Relaxed surfaces of Zr3N4 (Pnma)

Miller indices refer to the conventional cell with roughly a = 9.8 Å, b = 3.3 Å, c = 10.8 Å. A slab's termination, or an adsorbate's site, needn't be the most stable one. Unless it was free, the lattice is the bulk crystal's, which may come from another functional.

A (100) slab (16 N and 12 Zr atoms), relaxed in r2SCAN:
28
Lattice="3.2816 0 0 0 10.8177 0 0 0 24.5538" pbc="T T F"
N 0.82 7.872 7.518
Zr 2.461 9.147 7.762
N 0.82 10.669 8.471
N 0.82 5.148 8.716
Zr 2.461 6.366 8.737
Zr 2.461 1.228 9.292
N 2.461 8.404 9.79
N 0.82 2.397 9.881
Zr 0.82 4.396 10.636
Zr 0.82 9.471 10.58
N 2.461 5.7 10.829
N 2.461 0.233 11.134
Zr 0.82 1.642 12.12
N 2.461 3.049 12.15
Zr 2.461 7.05 12.434
N 0.82 8.458 12.403
N 0.82 5.642 13.42
N 0.82 0.291 13.725
Zr 2.461 9.805 13.918
Zr 2.461 4.062 13.974
N 2.461 7.806 14.673
N 0.82 2.996 14.763
Zr 0.82 6.637 15.261
Zr 0.82 0.957 15.817
N 2.461 10.557 15.838
N 2.461 5.26 16.083
Zr 0.82 3.738 16.792
N 2.461 2.463 17.035

A (100) slab with CO added as an adsorbate (1 C, 32 N, 1 O and 24 Zr atoms), relaxed in r2SCAN with the first 34 atoms held:
58
Lattice="6.5632 0 0 0 10.8177 0 0 0 24.5538" pbc="T T F"
N 0.82 7.872 6.268
N 4.102 7.872 6.268
Zr 2.461 9.147 6.512
Zr 5.743 9.147 6.512
N 0.82 10.669 7.221
N 4.102 10.669 7.221
N 0.82 5.148 7.466
N 4.102 5.148 7.466
Zr 2.461 6.366 7.487
Zr 5.743 6.366 7.487
Zr 2.461 1.228 8.042
Zr 5.743 1.228 8.042
N 2.461 8.404 8.54
N 5.743 8.404 8.54
N 0.82 2.397 8.631
N 4.102 2.397 8.631
Zr 0.82 9.471 9.33
Zr 4.102 9.471 9.33
Zr 0.82 4.396 9.386
Zr 4.102 4.396 9.386
N 2.461 5.7 9.579
N 5.743 5.7 9.579
N 2.461 0.233 9.884
N 5.743 0.233 9.884
Zr 0.82 1.642 10.87
Zr 4.102 1.642 10.87
N 2.461 3.049 10.9
N 5.743 3.049 10.9
Zr 2.461 7.05 11.184
Zr 5.743 7.05 11.184
N 0.82 8.458 11.153
N 4.102 8.458 11.153
N 0.82 5.642 12.17
N 4.102 5.642 12.17
N 0.801 0.295 12.467
N 4.094 0.286 12.463
Zr 5.746 4.042 12.698
Zr 2.447 9.823 12.663
Zr 5.732 9.807 12.667
Zr 2.457 4.051 12.782
N 2.465 7.814 13.438
N 5.746 7.795 13.425
N 4.102 2.986 13.521
N 0.815 3.003 13.558
Zr 0.833 6.655 14.002
Zr 4.085 6.653 14.002
Zr 4.094 0.983 14.547
Zr 0.793 0.987 14.559
N 2.444 10.584 14.564
N 5.728 10.579 14.578
N 2.475 5.235 14.771
N 5.768 5.279 14.945
Zr 0.697 3.846 15.643
Zr 4.213 3.816 15.579
N 5.744 2.484 15.777
N 2.465 2.269 15.888
C 2.622 3.076 16.938
O 1.571 3.556 17.551

A (100) slab with CO added as an adsorbate (1 C, 32 N, 1 O and 24 Zr atoms), relaxed in r2SCAN with the first 34 atoms held:
58
Lattice="6.5632 0 0 0 10.8177 0 0 0 24.5538" pbc="T T F"
N 0.82 7.872 6.268
N 4.102 7.872 6.268
Zr 2.461 9.147 6.512
Zr 5.743 9.147 6.512
N 0.82 10.669 7.221
N 4.102 10.669 7.221
N 0.82 5.148 7.466
N 4.102 5.148 7.466
Zr 2.461 6.366 7.487
Zr 5.743 6.366 7.487
Zr 2.461 1.228 8.042
Zr 5.743 1.228 8.042
N 2.461 8.404 8.54
N 5.743 8.404 8.54
N 0.82 2.397 8.631
N 4.102 2.397 8.631
Zr 0.82 9.471 9.33
Zr 4.102 9.471 9.33
Zr 0.82 4.396 9.386
Zr 4.102 4.396 9.386
N 2.461 5.7 9.579
N 5.743 5.7 9.579
N 2.461 0.233 9.884
N 5.743 0.233 9.884
Zr 0.82 1.642 10.87
Zr 4.102 1.642 10.87
N 2.461 3.049 10.9
N 5.743 3.049 10.9
Zr 2.461 7.05 11.184
Zr 5.743 7.05 11.184
N 0.82 8.458 11.153
N 4.102 8.458 11.153
N 0.82 5.642 12.17
N 4.102 5.642 12.17
N 0.831 0.308 12.462
N 4.14 0.29 12.453
Zr 5.772 9.798 12.627
Zr 5.736 4.041 12.711
Zr 2.477 9.856 12.686
Zr 2.453 4.071 12.799
N 5.736 7.79 13.403
N 0.812 3.017 13.54
N 2.457 7.844 13.45
N 4.088 3.019 13.656
Zr 0.839 6.685 13.99
Zr 4.081 6.653 14.009
Zr 4.21 0.934 14.576
Zr 0.791 1.022 14.574
N 5.798 10.517 14.559
N 2.468 10.663 14.58
N 2.455 5.266 14.705
N 5.699 5.301 14.995
Zr 0.74 3.912 15.612
N 5.842 2.513 15.749
Zr 4.233 3.802 15.668
O 3.47 1.77 16.412
C 2.296 2.405 16.433
N 2.326 3.584 16.99

A (100) slab with CO added as an adsorbate (1 C, 32 N, 1 O and 24 Zr atoms), relaxed in r2SCAN with the first 34 atoms held:
58
Lattice="6.5632 0 0 0 10.8177 0 0 0 24.5538" pbc="T T F"
N 0.82 7.872 6.268
N 4.102 7.872 6.268
Zr 2.461 9.147 6.512
Zr 5.743 9.147 6.512
N 0.82 10.669 7.221
N 4.102 10.669 7.221
N 0.82 5.148 7.466
N 4.102 5.148 7.466
Zr 2.461 6.366 7.487
Zr 5.743 6.366 7.487
Zr 2.461 1.228 8.042
Zr 5.743 1.228 8.042
N 2.461 8.404 8.54
N 5.743 8.404 8.54
N 0.82 2.397 8.631
N 4.102 2.397 8.631
Zr 0.82 9.471 9.33
Zr 4.102 9.471 9.33
Zr 0.82 4.396 9.386
Zr 4.102 4.396 9.386
N 2.461 5.7 9.579
N 5.743 5.7 9.579
N 2.461 0.233 9.884
N 5.743 0.233 9.884
Zr 0.82 1.642 10.87
Zr 4.102 1.642 10.87
N 2.461 3.049 10.9
N 5.743 3.049 10.9
Zr 2.461 7.05 11.184
Zr 5.743 7.05 11.184
N 0.82 8.458 11.153
N 4.102 8.458 11.153
N 0.82 5.642 12.17
N 4.102 5.642 12.17
Zr 2.474 9.872 12.307
N 0.86 0.293 12.492
N 4.117 0.292 12.493
Zr 2.494 4.105 12.691
Zr 5.721 4.072 12.663
Zr 5.765 9.759 12.665
N 5.737 7.74 13.397
N 0.812 2.951 13.48
N 4.117 2.963 13.491
N 2.385 8.032 13.543
Zr 0.761 6.538 14.036
Zr 4.177 6.596 14.214
Zr 0.845 0.908 14.576
Zr 4.187 0.946 14.605
C 2.782 8.821 14.636
N 2.554 10.138 14.588
N 5.799 10.442 14.562
N 2.456 5.156 14.79
N 5.75 5.215 14.847
Zr 0.827 3.648 15.42
Zr 4.081 3.654 15.461
N 5.748 2.261 15.65
O 3.448 8.199 15.551
N 2.471 2.205 15.661

A (100) slab (32 N and 24 Zr atoms), relaxed in HSE06+D4 with the first 34 atoms held:
56
Lattice="6.5632 0 0 0 10.8177 0 0 0 24.5538" pbc="T T F"
N 0.82 7.872 6.268
N 4.102 7.872 6.268
Zr 2.461 9.147 6.512
Zr 5.743 9.147 6.512
N 0.82 10.669 7.221
N 4.102 10.669 7.221
N 0.82 5.148 7.466
N 4.102 5.148 7.466
Zr 2.461 6.366 7.487
Zr 5.743 6.366 7.487
Zr 2.461 1.228 8.042
Zr 5.743 1.228 8.042
N 2.461 8.404 8.54
N 5.743 8.404 8.54
N 0.82 2.397 8.631
N 4.102 2.397 8.631
Zr 0.82 9.471 9.33
Zr 4.102 9.471 9.33
Zr 0.82 4.396 9.386
Zr 4.102 4.396 9.386
N 2.461 5.7 9.579
N 5.743 5.7 9.579
N 2.461 0.233 9.884
N 5.743 0.233 9.884
Zr 0.82 1.642 10.87
Zr 4.102 1.642 10.87
N 2.461 3.049 10.9
N 5.743 3.049 10.9
Zr 2.461 7.05 11.184
Zr 5.743 7.05 11.184
N 0.82 8.458 11.153
N 4.102 8.458 11.153
N 0.82 5.642 12.17
N 4.102 5.642 12.17
N 0.82 0.273 12.435
N 4.102 0.273 12.435
Zr 2.461 9.8 12.633
Zr 5.743 9.8 12.633
Zr 2.461 4.069 12.696
Zr 5.743 4.069 12.696
N 2.461 7.799 13.395
N 5.743 7.799 13.395
N 0.82 2.998 13.457
N 4.102 2.998 13.457
Zr 0.82 6.64 13.982
Zr 4.102 6.64 13.982
Zr 0.82 0.96 14.496
Zr 4.102 0.96 14.496
N 2.461 10.576 14.527
N 5.743 10.576 14.527
N 2.461 5.258 14.785
N 5.743 5.258 14.785
Zr 0.82 3.732 15.472
Zr 4.102 3.732 15.472
N 2.461 2.474 15.707
N 5.743 2.474 15.707

A (100) slab with CO added as an adsorbate (1 C, 32 N, 1 O and 24 Zr atoms), relaxed in HSE06+D4 with the first 34 atoms held:
58
Lattice="6.5632 0 0 0 10.8177 0 0 0 24.5538" pbc="T T F"
N 0.82 7.872 6.268
N 4.102 7.872 6.268
Zr 2.461 9.147 6.512
Zr 5.743 9.147 6.512
N 0.82 10.669 7.221
N 4.102 10.669 7.221
N 0.82 5.148 7.466
N 4.102 5.148 7.466
Zr 2.461 6.366 7.487
Zr 5.743 6.366 7.487
Zr 2.461 1.228 8.042
Zr 5.743 1.228 8.042
N 2.461 8.404 8.54
N 5.743 8.404 8.54
N 0.82 2.397 8.631
N 4.102 2.397 8.631
Zr 0.82 9.471 9.33
Zr 4.102 9.471 9.33
Zr 0.82 4.396 9.386
Zr 4.102 4.396 9.386
N 2.461 5.7 9.579
N 5.743 5.7 9.579
N 2.461 0.233 9.884
N 5.743 0.233 9.884
Zr 0.82 1.642 10.87
Zr 4.102 1.642 10.87
N 2.461 3.049 10.9
N 5.743 3.049 10.9
Zr 2.461 7.05 11.184
Zr 5.743 7.05 11.184
N 0.82 8.458 11.153
N 4.102 8.458 11.153
N 0.82 5.642 12.17
N 4.102 5.642 12.17
N 0.803 0.278 12.427
N 4.097 0.27 12.423
Zr 2.449 9.82 12.624
Zr 5.734 9.803 12.633
Zr 5.745 4.046 12.674
Zr 2.457 4.057 12.751
N 2.464 7.805 13.404
N 5.745 7.785 13.395
N 0.819 2.999 13.5
N 4.1 2.985 13.463
Zr 0.833 6.656 13.97
Zr 4.081 6.654 13.969
Zr 0.797 0.989 14.485
Zr 4.097 0.988 14.473
N 2.448 10.6 14.499
N 5.73 10.596 14.514
N 2.477 5.23 14.721
N 5.768 5.265 14.888
Zr 4.214 3.807 15.511
Zr 0.691 3.833 15.569
N 5.74 2.488 15.69
N 2.469 2.278 15.796
C 2.619 3.073 16.849
O 1.572 3.538 17.464
